Relaxed structures from a DFT study of Ge on As's site at the intrinsic stacking fault on (111) in AlAs (F-43m)

They can include metastable forms and reference structures, such as a clean host or a free molecule. Learned potentials proposed many of the starting structures, and made any amorphous part.

A guest at one site (Al96As95Ge, charge -1), relaxed in r2SCAN:
192
Lattice="12.0466 -6.9551 0 0 13.9102 0 0 0 26.2534" pbc="T T T"
As 6.02 -3.476 2.444
As 10.039 -3.478 2.445
As 0 0 2.445
As 4.016 0 2.445
As 8.032 0 2.448
As 2.009 3.477 2.445
As 6.027 3.479 2.443
As 10.04 3.477 2.445
As 0 6.951 2.444
As 4.016 6.955 2.448
As 8.032 6.955 2.445
As 2.008 10.432 2.445
Al 8.028 -4.635 3.265
Al 2.009 -1.16 3.27
Al 6.023 -1.159 3.271
Al 10.039 -1.161 3.271
Al 0.001 2.318 3.27
Al 4.02 2.32 3.264
Al 8.033 2.319 3.271
Al 2.008 5.794 3.271
Al 6.025 5.797 3.271
Al 10.039 5.795 3.27
Al 0.001 9.269 3.264
Al 4.015 9.274 3.271
As 8.026 -4.634 5.716
As 2.007 -1.159 5.722
As 6.021 -1.158 5.727
As 10.039 -1.162 5.727
As 0 2.316 5.722
As 4.021 2.321 5.716
As 8.034 2.319 5.727
As 2.008 5.793 5.727
As 6.026 5.797 5.727
As 10.041 5.796 5.722
As 0 9.267 5.716
As 4.014 9.274 5.727
Al 10.032 -5.792 6.546
Al 2.015 1.163 6.546
Al 0.001 11.583 6.546
Al 4.012 -2.316 6.554
Al 8.029 -2.319 6.55
Al 6.024 1.161 6.55
Al 10.041 1.157 6.55
Al 0 4.631 6.554
Al 4.019 4.636 6.55
Al 8.036 4.639 6.554
Al 2.006 8.112 6.55
Al 6.023 8.117 6.55
As 10.042 -5.798 8.985
As 4.01 -2.315 9.008
As 8.031 -2.32 9.004
As 2.006 1.157 8.985
As 6.023 1.16 9.004
As 10.041 1.159 9.004
As 0 4.63 9.008
As 4.016 4.635 9.004
As 8.037 4.64 9.008
As 2.007 8.114 9.004
As 6.025 8.115 9.004
As 0 11.595 8.985
Al 6.019 -3.475 9.832
Al 10.037 -3.491 9.838
Al 4.006 0.008 9.837
Al 8.032 0 9.829
Al 2.011 3.464 9.837
Al 6.029 3.48 9.832
Al 10.052 3.482 9.837
Al 0 6.949 9.832
Al 4.016 6.955 9.829
Al 8.042 6.963 9.838
Al 1.996 10.437 9.837
Al 0 0 9.873
As 6.018 -3.475 12.298
As 10.023 -3.475 12.301
Ge 0 0 12.295
As 4.026 0.012 12.301
As 8.031 0 12.293
As 2.024 3.48 12.3
As 6.029 3.48 12.298
As 10.044 3.462 12.301
As 0 6.948 12.298
As 4.016 6.955 12.293
As 8.021 6.967 12.301
As 2.003 10.417 12.301
Al 10.076 -5.818 13.104
Al 4.003 -2.311 13.104
Al 8.029 -2.315 13.111
Al 1.971 1.138 13.104
Al 6.028 1.158 13.111
Al 10.037 1.155 13.111
Al 0 4.621 13.104
Al 4.018 4.64 13.111
Al 8.044 4.644 13.104
Al 2.01 8.11 13.111
Al 6.019 8.114 13.111
Al 0 11.634 13.104
As 10.029 -5.79 15.591
As 4.011 -2.316 15.582
As 8.03 -2.318 15.585
As 2.019 1.165 15.591
As 6.026 1.16 15.585
As 10.039 1.156 15.585
As 0 4.63 15.582
As 4.018 4.638 15.585
As 8.037 4.639 15.582
As 2.008 8.112 15.585
As 6.022 8.115 15.585
As 0 11.579 15.591
Al 6.018 -3.475 16.394
Al 10.037 -3.483 16.401
Al 0 0 16.377
Al 4.013 0.005 16.401
Al 8.032 0 16.398
Al 2.011 3.472 16.401
Al 6.029 3.48 16.394
Al 10.045 3.477 16.401
Al 0.001 6.949 16.394
Al 4.016 6.955 16.398
Al 8.035 6.96 16.401
Al 2.002 10.433 16.401
As 6.024 -3.478 18.86
As 10.04 -3.474 18.866
As 0 0 18.852
As 4.019 -0.002 18.866
As 8.031 0 18.863
As 2.008 3.481 18.866
As 6.023 3.477 18.86
As 10.036 3.476 18.866
As 0 6.955 18.86
As 4.016 6.955 18.863
As 8.029 6.953 18.866
As 2.011 10.431 18.866
Al 8.032 -4.638 19.677
Al 2.005 -1.158 19.675
Al 6.025 -1.161 19.68
Al 10.04 -1.158 19.68
Al 0 2.314 19.675
Al 4.015 2.318 19.677
Al 8.03 2.318 19.68
Al 2.008 5.797 19.68
Al 6.023 5.794 19.68
Al 10.043 5.798 19.675
Al 0 9.274 19.677
Al 4.017 9.273 19.68
As 8.031 -4.637 22.141
As 2.008 -1.159 22.139
As 6.025 -1.16 22.143
As 10.039 -1.158 22.143
As 0 2.318 22.139
As 4.016 2.318 22.141
As 8.03 2.317 22.143
As 2.008 5.797 22.143
As 6.023 5.795 22.143
As 10.04 5.796 22.139
As 0 9.273 22.141
As 4.017 9.273 22.143
Al 10.04 -5.796 22.959
Al 4.015 -2.318 22.958
Al 8.032 -2.319 22.961
Al 2.008 1.159 22.959
Al 6.023 1.159 22.961
Al 10.039 1.16 22.961
Al 0.001 4.636 22.958
Al 4.015 4.636 22.961
Al 8.032 4.637 22.958
Al 2.008 8.115 22.961
Al 6.024 8.114 22.961
Al 0 11.592 22.959
As 10.039 -5.796 25.419
As 4.015 -2.318 25.418
As 8.031 -2.319 25.421
As 2.008 1.159 25.419
As 6.024 1.159 25.421
As 10.039 1.159 25.421
As 0 4.635 25.418
As 4.016 4.637 25.421
As 8.033 4.637 25.418
As 2.008 8.114 25.421
As 6.024 8.114 25.421
As 0 11.591 25.419
Al 6.022 -3.477 26.24
Al 10.039 -3.478 26.241
Al 0.001 0 26.241
Al 4.016 0 26.241
Al 8.032 0 26.243
Al 2.008 3.477 26.241
Al 6.026 3.478 26.24
Al 10.039 3.477 26.241
Al 0.001 6.953 26.24
Al 4.016 6.955 26.243
Al 8.032 6.955 26.241
Al 2.008 10.432 26.241

A guest at one site (Al96As95Ge, charge -1), relaxed in r2SCAN:
192
Lattice="12.0466 -6.9551 0 0 13.9102 0 0 0 26.2534" pbc="T T T"
As 6.023 -3.478 2.444
As 10.039 -3.478 2.447
As 0 0 2.445
As 4.016 0 2.445
As 8.031 0 2.444
As 2.008 3.478 2.445
As 6.023 3.477 2.447
As 10.04 3.478 2.444
As 0 6.955 2.444
As 4.016 6.955 2.444
As 8.032 6.956 2.444
As 2.008 10.433 2.447
Al 8.031 -4.636 3.266
Al 2.008 -1.159 3.267
Al 6.024 -1.159 3.266
Al 10.038 -1.159 3.266
Al 0.001 2.318 3.267
Al 4.015 2.318 3.268
Al 8.032 2.319 3.266
Al 2.008 5.796 3.266
Al 6.024 5.797 3.266
Al 10.039 5.796 3.266
Al 0 9.273 3.266
Al 4.016 9.273 3.266
As 8.03 -4.636 5.723
As 2.008 -1.159 5.724
As 6.023 -1.159 5.724
As 10.037 -1.158 5.723
As 0.001 2.318 5.724
As 4.015 2.318 5.724
As 8.033 2.319 5.723
As 2.008 5.796 5.724
As 6.025 5.797 5.723
As 10.039 5.796 5.724
As 0 9.272 5.723
As 4.016 9.271 5.723
Al 10.038 -5.794 6.545
Al 8.031 -2.318 6.549
Al 12.045 -2.318 6.545
Al 6.025 1.161 6.545
Al 10.039 1.159 6.549
Al 4.018 4.637 6.545
Al 8.032 4.637 6.549
Al 2.008 8.114 6.549
Al 6.024 8.114 6.549
Al 0.001 11.59 6.545
Al 4.015 11.59 6.545
Al 2.008 1.159 6.551
As 10.036 -5.794 8.997
As 8.032 -2.319 9.004
As 12.044 -2.317 8.997
As 2.008 1.159 9.001
As 6.026 1.161 8.997
As 10.039 1.159 9.003
As 4.019 4.638 8.997
As 8.031 4.636 9.004
As 2.008 8.115 9.004
As 6.024 8.114 9.003
As 0 11.589 8.997
As 4.016 11.589 8.997
Al 6.023 -3.477 9.835
Al 10.041 -3.478 9.837
Al 4.021 -0.003 9.829
Al 8.031 0 9.835
Al 2.008 3.483 9.829
Al 6.022 3.477 9.837
Al 10.04 3.478 9.835
Al 0.001 6.954 9.835
Al 4.016 6.954 9.835
Al 8.032 6.955 9.835
Al 12.042 6.953 9.829
Al 2.008 10.435 9.837
As 6.023 -3.477 12.296
As 10.044 -3.481 12.299
As 0.003 0.001 12.276
As 4.013 0.002 12.276
As 8.03 0 12.296
As 2.008 3.474 12.276
As 6.018 3.474 12.299
As 10.039 3.478 12.296
As 0 6.954 12.296
As 4.015 6.954 12.296
As 8.032 6.955 12.296
As 2.008 10.439 12.299
Al 4.018 -2.305 13.129
Al 8.035 -2.321 13.122
Al 6.013 1.15 13.129
Al 10.039 1.159 13.123
Al 0.013 4.632 13.128
Al 4.003 4.632 13.129
Al 8.027 4.634 13.122
Al 12.044 4.65 13.129
Al 2.008 8.119 13.122
Al 6.023 8.114 13.123
Al 10.049 8.106 13.129
Al 2.007 1.159 13.168
As 4.032 -2.321 15.592
As 8.037 -2.322 15.588
As 6.034 1.147 15.592
Ge 2.008 1.159 15.59
As 10.039 1.159 15.587
As 8.026 4.634 15.588
As 12.031 4.634 15.592
As 0.006 4.652 15.592
As 4.01 4.652 15.592
As 2.008 8.12 15.588
As 6.024 8.114 15.587
As 10.029 8.102 15.592
Al 6.026 -3.48 16.396
Al 10.052 -3.485 16.388
Al 0.038 0.022 16.391
Al 3.979 0.021 16.391
Al 8.035 -0.001 16.396
Al 2.008 3.435 16.391
Al 6.011 3.47 16.388
Al 10.037 3.475 16.397
Al -0.001 6.958 16.396
Al 4.017 6.958 16.396
Al 8.028 6.954 16.397
Al 2.008 10.447 16.388
As 6.028 -3.477 18.862
As 10.045 -3.481 18.856
As 4.03 -0.008 18.869
As 8.033 -0.004 18.862
As 2.008 3.494 18.869
As 6.018 3.474 18.856
As 10.034 3.478 18.862
As 12.033 6.947 18.869
As 0.003 6.959 18.862
As 4.013 6.959 18.862
As 8.029 6.951 18.862
As 2.008 10.439 18.856
Al 8.036 -4.638 19.672
Al 6.024 -1.159 19.686
Al 10.043 -1.162 19.672
Al 2.008 -1.147 19.67
Al 0.011 2.312 19.67
Al 4.005 2.312 19.67
Al 8.027 2.317 19.672
Al 2.008 5.796 19.686
Al 6.02 5.793 19.672
Al 10.039 5.796 19.686
Al 0.001 9.278 19.672
Al 4.015 9.278 19.672
As 8.034 -4.638 22.138
As 2.008 -1.16 22.139
As 6.03 -1.163 22.15
As 10.041 -1.161 22.138
As 0 2.318 22.139
As 4.016 2.318 22.139
As 8.029 2.317 22.138
As 2.008 5.803 22.15
As 6.021 5.795 22.138
As 10.033 5.792 22.15
As 0 9.276 22.138
As 4.016 9.276 22.138
Al 10.041 -5.797 22.957
Al 4.015 -2.316 22.957
Al 8.036 -2.321 22.96
Al 2.008 1.159 22.955
Al 6.022 1.158 22.957
Al 10.039 1.159 22.953
Al 0.002 4.635 22.957
Al 4.014 4.635 22.957
Al 8.027 4.634 22.96
Al 2.008 8.12 22.96
Al 6.024 8.114 22.953
Al 0.001 11.594 22.957
As 10.039 -5.796 25.42
As 4.016 -2.318 25.42
As 8.034 -2.32 25.422
As 2.008 1.159 25.419
As 6.024 1.159 25.42
As 10.039 1.159 25.417
As 0 4.637 25.42
As 4.016 4.637 25.42
As 8.029 4.635 25.422
As 2.008 8.117 25.422
As 6.024 8.114 25.417
As 0 11.592 25.42
Al 6.024 -3.478 26.237
Al 10.041 -3.478 26.241
Al 0 0 26.238
Al 4.016 0 26.238
Al 8.032 0 26.237
Al 2.008 3.477 26.238
Al 6.022 3.477 26.241
Al 10.039 3.477 26.237
Al 0 6.955 26.237
Al 4.016 6.955 26.237
Al 8.031 6.955 26.237
Al 2.008 10.435 26.241

A guest at one site (Al96As95Ge, charge -1), relaxed in r2SCAN:
192
Lattice="12.0466 -6.9551 0 0 13.9102 0 0 0 26.2534" pbc="T T T"
As 6.022 -3.476 2.448
As 10.034 -3.474 2.438
As 0.002 0.001 2.445
As 4.014 0.001 2.445
As 8.029 0.001 2.448
As 2.008 3.476 2.445
As 6.029 3.481 2.438
As 10.041 3.479 2.448
As 0 6.953 2.448
As 4.016 6.953 2.448
As 8.033 6.956 2.448
As 2.008 10.427 2.438
Al 8.031 -4.634 3.272
Al 12.04 -4.632 3.269
Al 6.02 -1.157 3.276
Al 10.037 -1.16 3.272
Al 4.023 2.323 3.269
Al 8.032 2.321 3.272
Al 2.008 5.792 3.276
Al 6.026 5.795 3.272
Al 10.043 5.798 3.276
Al 0.002 9.272 3.272
Al 4.014 9.272 3.272
Al 2.008 12.743 3.269
As 8.032 -4.636 5.726
As 2.008 -1.157 5.71
As 6.019 -1.156 5.731
As 10.039 -1.16 5.726
As 0.002 2.318 5.71
As 4.014 2.317 5.71
As 8.03 2.319 5.726
As 2.008 5.791 5.731
As 6.023 5.795 5.726
As 10.044 5.799 5.731
As 0.001 9.274 5.726
As 4.015 9.274 5.726
Al 8.027 -2.316 6.548
Al 10.039 1.159 6.544
Al 8.035 4.639 6.548
Al 2.008 8.11 6.548
Al 6.024 8.114 6.544
Al 10.048 -5.788 6.554
Al 12.045 -2.33 6.554
Al 2.008 1.159 6.59
Al 6.014 1.167 6.554
Al 4.018 4.625 6.554
Al 0.012 11.596 6.554
Al 4.005 11.596 6.554
As 4.029 -2.323 9.009
As 8.035 -2.32 9.006
Ge 2.008 1.159 9.003
As 6.034 1.15 9.009
As 10.039 1.159 9.001
As 8.027 4.635 9.006
As 12.033 4.632 9.009
As 0.002 4.651 9.009
As 4.013 4.651 9.009
As 2.008 8.119 9.006
As 6.023 8.115 9.001
As 10.028 8.105 9.009
Al 10.049 -3.483 9.816
Al 0.037 0.021 9.808
Al 3.979 0.021 9.809
Al 8.035 0.002 9.819
Al 12.044 0.003 9.819
Al 2.008 3.436 9.809
Al 6.014 3.472 9.816
Al 10.038 3.474 9.819
Al 4.019 6.958 9.819
Al 8.027 6.957 9.819
Al 2.008 10.445 9.816
Al 6.024 10.429 9.819
As 6.025 -3.478 12.293
As 10.043 -3.48 12.292
As 4.026 -0.006 12.297
As 8.033 -0.001 12.293
As 2.008 3.49 12.297
As 6.019 3.475 12.292
As 10.037 3.477 12.293
As 12.036 6.949 12.297
As 0 6.957 12.293
As 4.016 6.957 12.293
As 8.029 6.954 12.293
As 2.008 10.438 12.292
Al 4.018 -2.313 13.116
Al 8.035 -2.321 13.11
Al 2.008 1.159 13.09
Al 6.02 1.154 13.116
Al 10.039 1.159 13.112
Al 0.006 4.636 13.116
Al 4.009 4.636 13.116
Al 8.027 4.634 13.11
Al 12.044 4.642 13.116
Al 2.008 8.12 13.11
Al 6.023 8.114 13.112
Al 10.042 8.109 13.116
As 10.037 -5.794 15.589
As 8.031 -2.318 15.584
As 12.044 -2.317 15.589
As 2.008 1.159 15.573
As 6.026 1.161 15.589
As 10.039 1.159 15.585
As 4.018 4.638 15.589
As 8.032 4.637 15.584
As 2.008 8.114 15.584
As 6.023 8.115 15.585
As 0.001 11.589 15.589
As 4.015 11.589 15.589
Al 6.023 -3.477 16.401
Al 10.037 -3.476 16.403
Al 0.003 0.002 16.395
Al 4.013 0.002 16.395
Al 8.031 0.001 16.401
Al 2.008 3.474 16.395
Al 6.025 3.479 16.403
Al 10.039 3.478 16.401
Al 0 6.955 16.401
Al 4.016 6.955 16.401
Al 8.031 6.956 16.401
Al 2.008 10.431 16.403
As 6.024 -3.478 18.863
As 10.038 -3.477 18.865
As 0.001 0 18.859
As 4.015 0 18.859
As 8.032 0 18.864
As 2.008 3.477 18.859
As 6.024 3.478 18.865
As 10.038 3.477 18.864
As 0 6.956 18.864
As 4.016 6.956 18.864
As 8.031 6.955 18.863
As 2.008 10.432 18.865
Al 8.031 -4.637 19.683
Al 2.008 -1.158 19.68
Al 6.022 -1.158 19.679
Al 10.039 -1.159 19.683
Al 0.001 2.318 19.68
Al 4.015 2.318 19.68
Al 8.031 2.318 19.683
Al 2.008 5.795 19.679
Al 6.023 5.796 19.683
Al 10.04 5.797 19.679
Al 0 9.274 19.683
Al 4.016 9.274 19.683
As 8.031 -4.637 22.143
As 2.008 -1.159 22.141
As 6.022 -1.158 22.139
As 10.039 -1.159 22.143
As 0 2.318 22.141
As 4.016 2.318 22.141
As 8.032 2.319 22.143
As 2.008 5.795 22.139
As 6.024 5.797 22.143
As 10.04 5.797 22.139
As 0 9.273 22.143
As 4.016 9.273 22.143
Al 10.039 -5.796 22.962
Al 4.016 -2.318 22.962
Al 8.029 -2.317 22.962
Al 2.008 1.159 22.964
Al 6.023 1.159 22.962
Al 10.039 1.159 22.966
Al 0 4.637 22.962
Al 4.016 4.637 22.962
Al 8.033 4.638 22.962
Al 2.008 8.112 22.962
Al 6.024 8.115 22.966
Al 0 11.592 22.962
As 10.039 -5.795 25.419
As 4.015 -2.318 25.419
As 8.028 -2.316 25.418
As 2.008 1.159 25.421
As 6.023 1.16 25.419
As 10.039 1.159 25.423
As 0 4.637 25.419
As 4.016 4.637 25.419
As 8.035 4.639 25.418
As 2.008 8.11 25.418
As 6.024 8.114 25.423
As 0.001 11.592 25.419
Al 6.022 -3.477 26.246
Al 10.036 -3.475 26.239
Al 0 0 26.245
Al 4.016 0 26.245
Al 8.03 0.001 26.246
Al 2.008 3.478 26.245
Al 6.027 3.48 26.239
Al 10.041 3.479 26.246
Al 0 6.954 26.246
Al 4.016 6.954 26.246
Al 8.033 6.956 26.246
Al 2.008 10.429 26.239

A guest at one site (Al96As95Ge, charge -1), relaxed in r2SCAN:
192
Lattice="12.0466 -6.9551 0 0 13.9102 0 0 0 26.2534" pbc="T T T"
Al 0 0.001 0.033
As 6.027 -3.479 2.448
Ge 0 0.001 2.446
As 8.031 0.001 2.446
As 6.02 3.477 2.448
As 0 6.96 2.448
As 4.015 6.956 2.446
As 10.042 -3.463 2.452
As 4.026 -0.008 2.452
As 2.005 3.492 2.452
As 10.026 3.474 2.452
As 8.021 6.947 2.452
As 2.021 10.43 2.452
Al 1.971 -1.137 3.246
Al 0 2.277 3.246
Al 10.076 5.818 3.246
Al 8.041 -4.641 3.251
Al 6.026 -1.157 3.256
Al 10.037 -1.156 3.256
Al 4.006 2.314 3.251
Al 8.03 2.316 3.256
Al 2.01 5.799 3.256
Al 6.02 5.798 3.256
Al 0 9.286 3.251
Al 4.016 9.271 3.256
As 8.036 -4.639 5.719
As 2.022 -1.166 5.727
As 6.025 -1.162 5.723
As 10.041 -1.155 5.723
As 0 2.335 5.727
As 4.01 2.316 5.719
As 8.027 2.319 5.723
As 2.006 5.8 5.723
As 6.021 5.793 5.723
As 10.025 5.789 5.727
As 0 9.28 5.719
As 4.02 9.275 5.723
Al 10.05 -5.801 6.53
Al 4.015 -2.317 6.545
Al 8.034 -2.32 6.533
Al 1.997 1.154 6.53
Al 6.02 1.159 6.533
Al 10.039 1.164 6.533
Al 0 4.637 6.545
Al 4.012 4.635 6.533
Al 8.032 4.638 6.545
Al 2.007 8.119 6.533
Al 6.027 8.114 6.533
Al 0 11.605 6.53
As 10.039 -5.795 8.999
As 4.021 -2.321 9.009
As 8.033 -2.318 8.999
As 2.008 1.16 8.999
As 6.022 1.159 8.999
As 10.039 1.162 8.999
As 0 4.645 9.009
As 4.014 4.637 8.999
As 8.025 4.634 9.009
As 2.008 8.117 8.999
As 6.025 8.114 8.999
As 0 11.593 8.999
Al 6.028 -3.479 9.827
Al 10.041 -3.478 9.823
Al 0 0.001 9.821
Al 4.014 0 9.823
Al 8.031 0.001 9.821
Al 2.006 3.477 9.823
Al 6.019 3.476 9.827
Al 10.039 3.481 9.823
Al 0 6.961 9.827
Al 4.016 6.956 9.821
Al 8.033 6.955 9.823
Al 2.008 10.436 9.823
As 6.025 -3.478 12.296
As 10.039 -3.477 12.294
As 0 0.001 12.293
As 4.015 0.001 12.294
As 8.031 0.001 12.292
As 2.008 3.478 12.294
As 6.021 3.477 12.296
As 10.039 3.478 12.294
As 0 6.958 12.296
As 4.015 6.956 12.292
As 8.031 6.956 12.294
As 2.008 10.433 12.294
Al 10.039 -5.795 13.118
Al 4.016 -2.318 13.116
Al 8.032 -2.317 13.119
Al 2.007 1.16 13.118
Al 6.023 1.159 13.119
Al 10.038 1.161 13.119
Al 0 4.638 13.116
Al 4.014 4.638 13.119
Al 8.031 4.637 13.116
Al 2.009 8.116 13.119
Al 6.023 8.114 13.119
Al 0 11.593 13.118
As 10.039 -5.795 15.586
As 4.015 -2.317 15.584
As 8.031 -2.317 15.587
As 2.008 1.16 15.586
As 6.024 1.16 15.587
As 10.038 1.16 15.587
As 0 4.637 15.584
As 4.016 4.638 15.587
As 8.032 4.638 15.584
As 2.008 8.115 15.587
As 6.023 8.115 15.587
As 0 11.593 15.586
Al 6.022 -3.476 16.405
Al 10.039 -3.476 16.406
Al 0 0.001 16.407
Al 4.016 0.001 16.406
Al 8.031 0.001 16.409
Al 2.008 3.479 16.406
Al 6.025 3.479 16.405
Al 10.039 3.479 16.406
Al 0 6.954 16.405
Al 4.016 6.956 16.409
Al 8.031 6.956 16.406
Al 2.008 10.434 16.406
As 6.02 -3.475 18.861
As 10.038 -3.477 18.862
As 0 0.001 18.864
As 4.015 0.001 18.862
As 8.031 0.001 18.866
As 2.008 3.478 18.862
As 6.027 3.48 18.861
As 10.039 3.478 18.862
As 0 6.952 18.861
As 4.016 6.956 18.866
As 8.031 6.957 18.862
As 2.007 10.433 18.862
Al 8.028 -4.634 19.682
Al 2.008 -1.158 19.688
Al 6.022 -1.157 19.689
Al 10.039 -1.16 19.689
Al 0 2.32 19.688
Al 4.019 2.321 19.682
Al 8.032 2.32 19.689
Al 2.008 5.795 19.689
Al 6.025 5.798 19.689
Al 10.039 5.797 19.688
Al 0 9.27 19.682
Al 4.014 9.275 19.689
As 8.026 -4.633 22.134
As 2.006 -1.157 22.141
As 6.021 -1.157 22.144
As 10.039 -1.161 22.144
As 0 2.318 22.141
As 4.021 2.322 22.134
As 8.033 2.321 22.144
As 2.008 5.794 22.144
As 6.025 5.798 22.144
As 10.04 5.798 22.141
As 0 9.268 22.134
As 4.014 9.276 22.144
Al 10.032 -5.791 22.965
Al 4.012 -2.315 22.971
Al 8.029 -2.318 22.968
Al 2.015 1.164 22.965
Al 6.024 1.162 22.968
Al 10.041 1.158 22.968
Al 0 4.633 22.971
Al 4.018 4.637 22.968
Al 8.035 4.64 22.971
Al 2.006 8.114 22.968
Al 6.023 8.118 22.968
Al 0 11.584 22.965
As 10.041 -5.796 25.405
As 4.011 -2.315 25.426
As 8.031 -2.318 25.422
As 2.006 1.159 25.405
As 6.022 1.161 25.422
As 10.04 1.161 25.422
As 0 4.632 25.426
As 4.016 4.637 25.422
As 8.036 4.64 25.426
As 2.007 8.116 25.422
As 6.024 8.116 25.422
As 0 11.595 25.406
Al 6.019 -3.474 26.243
Al 10.037 -3.488 26.25
Al 4.006 0.009 26.25
Al 8.031 0.001 26.241
Al 2.01 3.467 26.249
Al 6.027 3.481 26.243
Al 10.05 3.483 26.25
Al 0 6.952 26.243
Al 4.016 6.956 26.241
Al 8.04 6.964 26.249
Al 1.997 10.438 26.25

A guest at one site (Al96As95Ge, charge -1), relaxed in r2SCAN:
192
Lattice="12.0466 -6.9551 0 0 13.9102 0 0 0 26.2534" pbc="T T T"
As 6.028 -3.477 2.444
As 10.044 -3.48 2.44
As 4.03 -0.008 2.448
As 8.033 -0.003 2.444
As 2.008 3.494 2.448
As 6.018 3.475 2.44
As 10.035 3.478 2.444
As 12.033 6.947 2.449
As 0.002 6.959 2.444
As 4.013 6.959 2.444
As 8.029 6.952 2.444
As 2.008 10.439 2.441
Al 8.035 -4.638 3.255
Al 6.023 -1.158 3.267
Al 10.042 -1.161 3.255
Al 2.008 -1.146 3.251
Al 0.011 2.313 3.251
Al 4.005 2.313 3.251
Al 8.027 2.317 3.255
Al 2.008 5.796 3.267
Al 6.02 5.794 3.255
Al 10.04 5.797 3.267
Al 0.001 9.278 3.255
Al 4.015 9.278 3.255
As 8.033 -4.638 5.721
As 2.008 -1.159 5.721
As 6.03 -1.162 5.731
As 10.041 -1.16 5.721
As 0 2.319 5.721
As 4.016 2.319 5.721
As 8.029 2.318 5.721
As 2.008 5.803 5.731
As 6.021 5.795 5.721
As 10.033 5.793 5.731
As 0 9.276 5.721
As 4.016 9.276 5.721
Al 10.041 -5.796 6.539
Al 4.015 -2.316 6.539
Al 8.036 -2.32 6.542
Al 2.008 1.16 6.537
Al 6.021 1.159 6.539
Al 10.039 1.16 6.535
Al 0.002 4.636 6.539
Al 4.014 4.636 6.539
Al 8.027 4.635 6.542
Al 2.008 8.12 6.542
Al 6.024 8.115 6.535
Al 0.001 11.595 6.539
As 10.039 -5.795 9.002
As 4.016 -2.318 9.002
As 8.034 -2.319 9.004
As 2.008 1.16 9
As 6.024 1.16 9.002
As 10.039 1.16 8.998
As 0 4.637 9.002
As 4.016 4.637 9.002
As 8.029 4.636 9.004
As 2.008 8.118 9.004
As 6.024 8.115 8.998
As 0 11.592 9.002
Al 6.024 -3.477 9.825
Al 10.041 -3.478 9.829
Al 0.001 0.001 9.826
Al 4.016 0.001 9.826
Al 8.032 0.001 9.825
Al 2.008 3.478 9.826
Al 6.022 3.477 9.829
Al 10.039 3.478 9.825
Al 0 6.956 9.825
Al 4.016 6.956 9.825
Al 8.031 6.956 9.825
Al 2.008 10.435 9.829
As 6.023 -3.478 12.293
As 10.039 -3.477 12.295
As 0 0 12.294
As 4.016 0.001 12.294
As 8.032 0.001 12.293
As 2.008 3.478 12.294
As 6.023 3.478 12.296
As 10.039 3.477 12.293
As -0.001 6.956 12.293
As 4.016 6.956 12.293
As 8.031 6.956 12.293
As 2.008 10.433 12.296
Al 10.039 -5.796 13.121
Al 4.016 -2.318 13.121
Al 8.03 -2.317 13.119
Al 2.008 1.16 13.122
Al 6.023 1.159 13.121
Al 10.039 1.16 13.122
Al 0 4.638 13.121
Al 4.015 4.638 13.121
Al 8.032 4.638 13.119
Al 2.008 8.113 13.119
Al 6.023 8.115 13.122
Al 0 11.592 13.121
As 10.039 -5.795 15.585
As 4.015 -2.318 15.585
As 8.028 -2.316 15.583
As 2.008 1.16 15.586
As 6.023 1.16 15.585
As 10.039 1.16 15.588
As 0 4.637 15.585
As 4.016 4.637 15.585
As 8.035 4.639 15.584
As 2.008 8.111 15.584
As 6.023 8.115 15.588
As 0.001 11.592 15.585
Al 6.022 -3.476 16.411
Al 10.035 -3.475 16.404
Al 0 0 16.41
Al 4.016 0 16.41
Al 8.03 0.001 16.411
Al 2.008 3.479 16.41
Al 6.027 3.48 16.404
Al 10.04 3.479 16.411
Al 0 6.954 16.411
Al 4.016 6.954 16.411
Al 8.032 6.956 16.411
Al 2.008 10.429 16.404
As 6.021 -3.476 18.866
As 10.034 -3.474 18.856
As 0.002 0.001 18.863
As 4.014 0.001 18.863
As 8.029 0.002 18.866
As 2.008 3.476 18.863
As 6.029 3.481 18.856
As 10.041 3.479 18.866
As 0 6.953 18.866
As 4.016 6.953 18.866
As 8.033 6.957 18.866
As 2.008 10.427 18.856
Al 8.031 -4.634 19.689
Al 12.039 -4.632 19.686
Al 6.02 -1.156 19.693
Al 10.037 -1.159 19.689
Al 4.023 2.323 19.687
Al 8.032 2.321 19.689
Al 2.008 5.792 19.693
Al 6.026 5.796 19.689
Al 10.043 5.799 19.693
Al 0.002 9.272 19.689
Al 4.014 9.272 19.689
Al 2.008 12.743 19.686
As 8.032 -4.636 22.144
As 2.008 -1.157 22.127
As 6.019 -1.156 22.147
As 10.039 -1.16 22.144
As 0.002 2.318 22.127
As 4.014 2.318 22.127
As 8.03 2.319 22.144
As 2.008 5.791 22.147
As 6.023 5.795 22.144
As 10.044 5.799 22.147
As 0.001 9.275 22.144
As 4.015 9.275 22.144
Al 10.048 -5.788 22.971
Al 8.027 -2.316 22.965
Al 12.045 -2.33 22.971
Al 2.008 1.159 23.008
Al 6.014 1.167 22.971
Al 10.039 1.16 22.963
Al 4.018 4.626 22.971
Al 8.035 4.639 22.965
Al 2.008 8.11 22.965
Al 6.023 8.115 22.963
Al 0.011 11.597 22.971
Al 4.005 11.597 22.971
As 4.029 -2.322 25.427
As 8.035 -2.32 25.423
Ge 2.008 1.16 25.422
As 6.034 1.15 25.427
As 10.039 1.16 25.421
As 8.028 4.635 25.423
As 12.033 4.633 25.427
As 0.003 4.651 25.427
As 4.013 4.651 25.427
As 2.008 8.119 25.423
As 6.024 8.115 25.421
As 10.029 8.105 25.427
Al 10.049 -3.483 26.226
Al 0.037 0.022 26.222
Al 3.979 0.022 26.221
Al 8.035 0.001 26.231
Al 12.045 0.003 26.231
Al 2.008 3.435 26.221
Al 6.014 3.473 26.226
Al 10.038 3.475 26.231
Al 4.018 6.958 26.231
Al 8.028 6.956 26.231
Al 2.008 10.445 26.226
Al 6.024 10.43 26.231
